Relaxed structures from a DFT study of Rh(CH2CHCH2)2 adsorbed on Rh(211)

They can include metastable forms and reference structures, such as a clean host or a free molecule. Learned potentials proposed many of the starting structures, and made any amorphous part.

A slab (C6H10Rh73), relaxed in rev-vdW-DF2 with the first 36 atoms held:
89
Lattice="10.4379 0 0 -2.0876 10.227 0 0 0 25" pbc="T T F"
Rh 9.394 0.852 6
Rh 7.307 2.557 6
Rh 5.219 4.261 6
Rh 3.131 5.966 6
Rh 1.044 7.67 6
Rh -1.044 9.375 6
Rh 3.479 0 6.778
Rh 1.392 1.704 6.778
Rh -0.696 3.409 6.778
Rh 7.654 5.114 6.778
Rh 5.567 6.818 6.778
Rh 3.479 8.523 6.778
Rh 5.915 0.852 7.556
Rh 3.827 2.557 7.556
Rh 1.74 4.261 7.556
Rh -0.348 5.966 7.556
Rh 8.002 7.67 7.556
Rh 5.915 9.375 7.556
Rh 0 0 8.334
Rh 8.35 1.704 8.334
Rh 6.263 3.409 8.334
Rh 4.175 5.114 8.334
Rh 2.088 6.818 8.334
Rh 0 8.523 8.334
Rh 2.436 0.852 9.112
Rh 0.348 2.557 9.112
Rh 8.698 4.261 9.112
Rh 6.611 5.966 9.112
Rh 4.523 7.67 9.112
Rh 2.436 9.375 9.112
Rh 6.959 0 9.89
Rh 4.871 1.704 9.89
Rh 2.783 3.409 9.89
Rh 0.696 5.114 9.89
Rh -1.392 6.818 9.89
Rh 6.959 8.523 9.89
Rh 5.216 4.241 10.634
Rh 9.387 0.84 10.656
Rh 7.301 2.538 10.658
Rh 3.123 5.951 10.653
Rh 1.039 7.653 10.67
Rh -1.056 9.363 10.658
Rh 1.374 1.691 11.403
Rh 9.73 3.388 11.396
Rh 7.639 5.095 11.394
Rh 5.544 6.803 11.414
Rh 3.47 8.495 11.431
Rh 1.372 10.206 11.409
Rh 5.91 0.846 12.177
Rh 3.824 2.56 12.184
Rh 1.731 4.271 12.185
Rh -0.335 5.957 12.191
Rh 8.004 7.686 12.185
Rh 5.901 9.367 12.187
Rh 0 0.003 13.043
Rh 8.351 1.699 13.038
Rh 6.259 3.397 13.024
Rh 4.211 5.102 12.991
Rh 2.085 6.842 13.047
Rh -0.013 8.509 13.032
Rh 2.423 0.863 13.705
Rh 0.347 2.551 13.704
Rh 8.678 4.225 13.68
Rh 6.625 5.93 13.68
Rh 2.402 9.409 13.706
Rh 4.522 7.632 13.897
Rh 4.825 1.688 14.422
Rh 2.779 3.413 14.444
Rh 8.996 6.724 14.447
Rh 6.965 8.486 14.419
Rh 0.612 5.068 14.533
Rh 4.818 10.209 14.462
Rh 3.035 5.874 15.232
C 5.082 7.874 16.015
H 6.22 7.771 16.094
C 4.61 9.236 16.301
C -0.793 6.762 16.432
C 0.235 5.736 16.565
C 4.438 6.679 16.59
H -0.458 7.793 16.621
H 5.109 5.81 16.672
H 3.574 9.291 16.663
H -0.111 4.747 16.903
C 1.618 6.073 16.855
H 8.689 6.522 16.924
H 5.3 9.858 16.898
H 1.772 7.135 17.096
H 3.909 6.889 17.53
H 2.107 5.39 17.565

A slab (C6H10Rh73), relaxed in rev-vdW-DF2 with the first 36 atoms held:
89
Lattice="10.4379 0 0 -2.0876 10.227 0 0 0 25" pbc="T T F"
Rh 9.394 0.852 6
Rh 7.307 2.557 6
Rh 5.219 4.261 6
Rh 3.131 5.966 6
Rh 1.044 7.67 6
Rh -1.044 9.375 6
Rh 3.479 0 6.778
Rh 1.392 1.704 6.778
Rh -0.696 3.409 6.778
Rh 7.654 5.114 6.778
Rh 5.567 6.818 6.778
Rh 3.479 8.523 6.778
Rh 5.915 0.852 7.556
Rh 3.827 2.557 7.556
Rh 1.74 4.261 7.556
Rh -0.348 5.966 7.556
Rh 8.002 7.67 7.556
Rh 5.915 9.375 7.556
Rh 0 0 8.334
Rh 8.35 1.704 8.334
Rh 6.263 3.409 8.334
Rh 4.175 5.114 8.334
Rh 2.088 6.818 8.334
Rh 0 8.523 8.334
Rh 2.436 0.852 9.112
Rh 0.348 2.557 9.112
Rh 8.698 4.261 9.112
Rh 6.611 5.966 9.112
Rh 4.523 7.67 9.112
Rh 2.436 9.375 9.112
Rh 6.959 0 9.89
Rh 4.871 1.704 9.89
Rh 2.783 3.409 9.89
Rh 0.696 5.114 9.89
Rh -1.392 6.818 9.89
Rh 6.959 8.523 9.89
Rh 7.288 2.551 10.638
Rh 1.04 7.649 10.649
Rh -1.044 9.352 10.629
Rh 9.378 0.838 10.656
Rh 5.203 4.248 10.653
Rh 3.125 5.953 10.652
Rh 1.37 1.684 11.403
Rh 9.724 3.382 11.411
Rh 7.638 5.097 11.404
Rh 5.547 6.802 11.406
Rh 3.469 8.498 11.406
Rh 1.383 10.203 11.403
Rh 5.931 0.848 12.188
Rh 3.842 2.544 12.194
Rh 1.733 4.25 12.188
Rh -0.357 5.974 12.201
Rh 7.989 7.681 12.185
Rh 5.899 9.385 12.214
Rh 0.016 0.001 12.983
Rh 8.356 1.705 13.043
Rh 6.277 3.404 13.014
Rh 4.18 5.114 13.045
Rh 2.095 6.811 13.044
Rh 0.008 8.525 12.998
Rh 2.435 0.835 13.687
Rh 8.687 4.262 13.7
Rh 6.596 5.945 13.698
Rh 4.529 7.655 13.713
Rh 2.425 9.347 13.693
Rh 0.338 2.536 13.776
Rh 4.824 1.705 14.44
Rh 2.753 3.362 14.411
Rh 0.663 5.067 14.417
Rh -1.387 6.794 14.439
Rh 6.972 8.473 14.498
Rh 4.848 10.179 14.548
Rh 9.415 0.797 15.29
H -0.689 9.797 15.814
H 7.659 2.755 16.028
C 5.783 0.742 16.233
H -1.328 7.489 16.237
C 8.251 8.252 16.168
H 5.285 1.776 16.301
C -1.659 9.62 16.297
C 8.061 1.881 16.559
C 7.159 0.756 16.661
H 3.062 10.184 16.657
H 7.521 7.955 16.94
C -0.066 0.375 17.175
H 5.365 10.168 17.332
H 0.568 1.228 17.431
H 8.628 2.143 17.457
H 9.623 0.102 17.926

A slab (C6H10Rh73), relaxed in rev-vdW-DF2 with the first 36 atoms held:
89
Lattice="10.4379 0 0 -2.0876 10.227 0 0 0 25" pbc="T T F"
Rh 9.394 0.852 6
Rh 7.307 2.557 6
Rh 5.219 4.261 6
Rh 3.131 5.966 6
Rh 1.044 7.67 6
Rh -1.044 9.375 6
Rh 3.479 0 6.778
Rh 1.392 1.704 6.778
Rh -0.696 3.409 6.778
Rh 7.654 5.114 6.778
Rh 5.567 6.818 6.778
Rh 3.479 8.523 6.778
Rh 5.915 0.852 7.556
Rh 3.827 2.557 7.556
Rh 1.74 4.261 7.556
Rh -0.348 5.966 7.556
Rh 8.002 7.67 7.556
Rh 5.915 9.375 7.556
Rh 0 0 8.334
Rh 8.35 1.704 8.334
Rh 6.263 3.409 8.334
Rh 4.175 5.114 8.334
Rh 2.088 6.818 8.334
Rh 0 8.523 8.334
Rh 2.436 0.852 9.112
Rh 0.348 2.557 9.112
Rh 8.698 4.261 9.112
Rh 6.611 5.966 9.112
Rh 4.523 7.67 9.112
Rh 2.436 9.375 9.112
Rh 6.959 0 9.89
Rh 4.871 1.704 9.89
Rh 2.783 3.409 9.89
Rh 0.696 5.114 9.89
Rh -1.392 6.818 9.89
Rh 6.959 8.523 9.89
Rh 9.385 0.836 10.653
Rh 7.295 2.537 10.663
Rh 5.207 4.249 10.653
Rh 3.123 5.959 10.654
Rh 1.033 7.654 10.651
Rh -1.054 9.361 10.658
Rh 1.374 1.699 11.417
Rh 9.736 3.382 11.417
Rh 7.636 5.094 11.399
Rh 5.553 6.804 11.392
Rh 3.465 8.499 11.397
Rh 1.374 10.204 11.403
Rh 5.915 0.835 12.196
Rh 3.823 2.555 12.174
Rh 1.735 4.253 12.181
Rh -0.348 5.967 12.177
Rh 7.984 7.687 12.202
Rh 5.917 9.366 12.196
Rh 0.032 0.008 13.014
Rh 8.34 1.736 13.002
Rh 6.253 3.404 13.025
Rh 4.174 5.112 13.033
Rh 2.083 6.816 13.04
Rh -0.015 8.521 13.024
Rh 2.456 0.833 13.698
Rh 8.674 4.271 13.692
Rh 6.598 5.94 13.676
Rh 4.494 7.654 13.677
Rh 2.428 9.36 13.693
Rh 0.322 2.552 13.923
Rh 4.845 1.666 14.411
Rh 2.776 3.357 14.447
Rh 0.643 5.131 14.414
Rh 9.016 6.772 14.408
Rh 6.891 0.005 14.495
Rh 6.946 8.413 14.57
Rh 9.259 0.781 15.169
C 0.532 2.975 16.121
H 0.149 4.024 16.212
C 1.981 2.858 16.306
H 5.161 7.376 16.34
C 6.231 7.597 16.427
H 4.682 9.802 16.486
H 2.318 1.867 16.643
C 5.769 10.082 16.633
C 10.022 2.003 16.673
H 6.843 6.76 16.771
C 6.636 8.918 16.753
H 2.44 3.678 16.888
H 9.116 2.465 17.091
H 7.593 9.05 17.27
H 7.907 0.624 17.409
H 0.044 1.272 17.361

A slab (C6H10Rh73), relaxed in rev-vdW-DF2 with the first 36 atoms held:
89
Lattice="10.4379 0 0 -2.0876 10.227 0 0 0 25" pbc="T T F"
Rh 9.394 0.852 6
Rh 7.307 2.557 6
Rh 5.219 4.261 6
Rh 3.131 5.966 6
Rh 1.044 7.67 6
Rh -1.044 9.375 6
Rh 3.479 0 6.778
Rh 1.392 1.704 6.778
Rh -0.696 3.409 6.778
Rh 7.654 5.114 6.778
Rh 5.567 6.818 6.778
Rh 3.479 8.523 6.778
Rh 5.915 0.852 7.556
Rh 3.827 2.557 7.556
Rh 1.74 4.261 7.556
Rh -0.348 5.966 7.556
Rh 8.002 7.67 7.556
Rh 5.915 9.375 7.556
Rh 0 0 8.334
Rh 8.35 1.704 8.334
Rh 6.263 3.409 8.334
Rh 4.175 5.114 8.334
Rh 2.088 6.818 8.334
Rh 0 8.523 8.334
Rh 2.436 0.852 9.112
Rh 0.348 2.557 9.112
Rh 8.698 4.261 9.112
Rh 6.611 5.966 9.112
Rh 4.523 7.67 9.112
Rh 2.436 9.375 9.112
Rh 6.959 0 9.89
Rh 4.871 1.704 9.89
Rh 2.783 3.409 9.89
Rh 0.696 5.114 9.89
Rh -1.392 6.818 9.89
Rh 6.959 8.523 9.89
Rh 9.396 0.828 10.625
Rh 5.202 4.255 10.64
Rh 7.288 2.543 10.657
Rh 3.118 5.952 10.655
Rh 1.039 7.659 10.651
Rh -1.047 9.352 10.65
Rh 1.381 1.68 11.399
Rh 9.721 3.388 11.4
Rh 7.639 5.086 11.418
Rh 5.551 6.801 11.406
Rh 3.459 8.508 11.405
Rh 1.381 10.205 11.406
Rh 5.897 0.867 12.217
Rh 3.842 2.553 12.191
Rh 1.756 4.246 12.191
Rh -0.35 5.96 12.185
Rh 7.991 7.677 12.203
Rh 5.901 9.381 12.184
Rh 0.009 0.001 13.005
Rh 8.371 1.689 12.964
Rh 4.195 5.106 13.018
Rh 2.097 6.816 13.043
Rh 0.01 8.514 13.047
Rh 6.269 3.407 13.061
Rh 2.412 0.822 13.687
Rh 0.347 2.538 13.686
Rh 6.602 5.969 13.71
Rh 4.515 7.653 13.697
Rh 2.44 9.357 13.71
Rh 8.693 4.233 13.77
Rh 2.74 3.415 14.44
Rh 0.665 5.066 14.407
Rh 9.017 6.767 14.418
Rh 6.974 8.511 14.44
Rh 4.83 1.646 14.547
Rh 4.889 10.182 14.491
Rh 7.358 2.454 15.277
H 9.914 1.71 15.965
H 7.014 9.424 16.206
C 3.652 2.425 16.254
H 3.281 3.498 16.347
C 5.952 9.843 16.278
H 5.733 4.263 16.394
H 2.931 1.688 16.618
C 9.028 1.979 16.556
C 5.016 2.242 16.675
C 6.042 3.264 16.73
C 8.055 0.989 16.819
H 5.334 9.15 16.864
H 5.213 1.321 17.236
H 9.174 2.805 17.256
H 7.383 1.149 17.669
H 6.639 3.289 17.652

A slab (C6H10Rh73), relaxed in rev-vdW-DF2 with the first 36 atoms held:
89
Lattice="10.4379 0 0 -2.0876 10.227 0 0 0 25" pbc="T T F"
Rh 9.394 0.852 6
Rh 7.307 2.557 6
Rh 5.219 4.261 6
Rh 3.131 5.966 6
Rh 1.044 7.67 6
Rh -1.044 9.375 6
Rh 3.479 0 6.778
Rh 1.392 1.704 6.778
Rh -0.696 3.409 6.778
Rh 7.654 5.114 6.778
Rh 5.567 6.818 6.778
Rh 3.479 8.523 6.778
Rh 5.915 0.852 7.556
Rh 3.827 2.557 7.556
Rh 1.74 4.261 7.556
Rh -0.348 5.966 7.556
Rh 8.002 7.67 7.556
Rh 5.915 9.375 7.556
Rh 0 0 8.334
Rh 8.35 1.704 8.334
Rh 6.263 3.409 8.334
Rh 4.175 5.114 8.334
Rh 2.088 6.818 8.334
Rh 0 8.523 8.334
Rh 2.436 0.852 9.112
Rh 0.348 2.557 9.112
Rh 8.698 4.261 9.112
Rh 6.611 5.966 9.112
Rh 4.523 7.67 9.112
Rh 2.436 9.375 9.112
Rh 6.959 0 9.89
Rh 4.871 1.704 9.89
Rh 2.783 3.409 9.89
Rh 0.696 5.114 9.89
Rh -1.392 6.818 9.89
Rh 6.959 8.523 9.89
Rh 9.394 0.83 10.627
Rh 5.2 4.255 10.638
Rh 7.288 2.546 10.661
Rh 3.117 5.954 10.651
Rh 1.038 7.659 10.652
Rh -1.048 9.353 10.652
Rh 1.381 1.68 11.401
Rh 9.719 3.386 11.405
Rh 7.644 5.094 11.41
Rh 5.548 6.8 11.404
Rh 3.457 8.508 11.407
Rh 1.383 10.206 11.405
Rh 5.898 0.864 12.213
Rh 3.843 2.546 12.188
Rh 1.75 4.252 12.188
Rh -0.356 5.962 12.185
Rh 7.989 7.679 12.203
Rh 5.899 9.385 12.187
Rh 0.005 0.004 13.008
Rh 8.367 1.685 12.979
Rh 6.27 3.417 13.041
Rh 4.193 5.104 13.015
Rh 2.092 6.805 13.041
Rh 0.009 8.519 13.047
Rh 2.413 0.837 13.689
Rh 0.353 2.544 13.693
Rh 6.599 5.967 13.705
Rh 4.515 7.654 13.698
Rh 2.442 9.347 13.705
Rh 8.687 4.233 13.771
Rh 2.744 3.405 14.415
Rh 0.659 5.069 14.413
Rh 9.014 6.77 14.419
Rh 6.972 8.508 14.438
Rh 4.812 1.667 14.53
Rh 4.892 10.183 14.495
Rh 7.284 2.48 15.28
H 9.813 1.771 16.077
H 6.983 9.47 16.23
H 3.766 3.488 16.325
C 5.912 9.845 16.302
C 4.603 2.747 16.399
H 5.996 4.393 16.49
C 4.258 1.381 16.587
C 8.894 2.007 16.63
H 3.209 1.101 16.702
C 5.937 3.31 16.673
C 7.941 0.987 16.843
H 5.306 9.123 16.866
H 4.976 0.695 17.044
H 8.981 2.83 17.345
H 7.215 1.124 17.651
H 6.328 3.051 17.67
